Relaxed surfaces of In2VO5 (Pnma)

Miller indices refer to the conventional cell with roughly a = 7.2 Å, b = 3.5 Å, c = 14.8 Å. A slab's termination, or an adsorbate's site, needn't be the most stable one. Unless it was free, the lattice is the bulk crystal's, which may come from another functional.

A (101) slab with OH added as an adsorbate (HIn32O81V16, net moment 15 μB), relaxed in HSE06+D4 with the first 64 atoms held:
130
Lattice="6.8885 0 0 0 16.5948 0 0 0 27.3836" pbc="T T F"
O 2.583 4.639 5.731
O 6.027 4.639 5.731
O 0.861 6.865 5.948
O 4.305 6.865 5.948
V 0.861 5.043 6.15
V 4.305 5.043 6.15
O 0.861 9.487 6.154
O 4.305 9.487 6.154
In 2.583 8.194 6.337
In 6.027 8.194 6.337
O 2.583 11.459 6.705
O 6.027 11.459 6.705
V 0.861 11.096 7.194
V 4.305 11.096 7.194
O 0.861 15.519 7.647
O 4.305 15.519 7.647
O 2.583 1.936 7.692
O 6.027 1.936 7.692
O 0.861 4.752 8.011
O 4.305 4.752 8.011
In 2.583 14.322 8.103
In 6.027 14.322 8.103
O 0.861 12.893 8.198
O 4.305 12.893 8.198
In 0.861 0.902 8.331
In 4.305 0.902 8.331
O 2.583 7.685 8.408
O 6.027 7.685 8.408
O 0.861 10.253 8.695
O 4.305 10.253 8.695
In 2.583 3.605 9.038
In 6.027 3.605 9.038
In 0.861 6.548 9.301
In 4.305 6.548 9.301
O 2.583 16.573 9.728
O 6.027 16.573 9.728
In 2.583 9.344 9.83
In 6.027 9.344 9.83
O 0.861 2.53 9.866
O 4.305 2.53 9.866
O 2.583 5.491 10.15
O 6.027 5.491 10.15
O 2.583 13.958 10.243
O 6.027 13.958 10.243
In 0.861 12.608 10.408
In 4.305 12.608 10.408
O 0.861 8.292 10.631
O 4.305 8.292 10.631
O 2.583 11.237 10.745
O 6.027 11.237 10.745
V 2.583 15.741 11.197
V 6.027 15.741 11.197
O 0.861 15.439 11.666
O 4.305 15.439 11.666
In 0.861 2.183 11.95
In 4.305 2.183 11.95
O 2.583 3.538 12.012
O 6.027 3.538 12.012
V 2.583 5.339 12.204
V 6.027 5.339 12.204
O 2.583 0.816 12.268
O 6.027 0.816 12.268
O 0.861 5.841 12.266
O 4.305 5.841 12.266
O 2.583 7.604 12.579
O 6.028 7.604 12.632
V 0.868 8.083 12.642
V 4.298 8.083 12.642
O 0.854 12.579 12.598
O 4.311 12.579 12.598
O 0.864 9.862 12.853
O 4.302 9.862 12.851
In 6.027 11.24 12.899
In 2.583 11.259 12.883
O 2.583 14.572 13.162
O 6.027 14.584 13.162
V 0.859 14.277 13.632
V 4.306 14.276 13.632
O 0.863 2.161 14.105
O 4.306 2.161 14.105
O 2.585 5.129 14.217
O 6.03 5.083 14.198
In 2.581 0.799 14.435
In 6.026 0.801 14.435
O 0.86 16.054 14.609
O 4.301 16.054 14.608
O 0.888 7.918 14.675
O 4.278 7.916 14.672
O 2.584 10.897 14.937
O 6.027 10.832 14.965
In 0.884 4.016 15.052
In 4.296 4.016 15.05
O 0.856 13.449 15.099
O 4.313 13.45 15.1
In 6.028 6.827 15.382
In 2.584 6.878 15.556
In 0.901 9.829 15.738
In 4.265 9.829 15.739
O 2.596 3.171 16.148
O 6.04 3.17 16.145
O 0.865 5.756 16.401
O 4.305 5.754 16.401
In 2.584 12.527 16.475
In 6.029 12.512 16.462
O 2.562 0.532 16.635
O 6.005 0.527 16.633
O 6.019 8.561 16.694
In 4.308 15.648 16.692
In 0.856 15.652 16.695
O 2.585 8.73 16.857
O 0.862 11.482 17.074
O 4.306 11.484 17.079
O 2.586 14.497 17.165
O 6.031 14.486 17.165
V 2.673 2.232 17.654
V 6.123 2.246 17.652
O 0.84 1.94 18.184
O 4.273 1.95 18.183
In 0.858 5.141 18.405
In 4.304 5.127 18.4
V 6.02 8.228 18.416
O 2.578 4.014 18.665
O 6.027 3.958 18.663
O 6.012 6.538 18.713
V 2.573 8.449 18.795
O 2.566 6.731 18.882
O 0.609 8.774 18.926
O 4.547 8.804 18.946
O 2.555 9.456 20.273
H 3.437 9.733 20.534
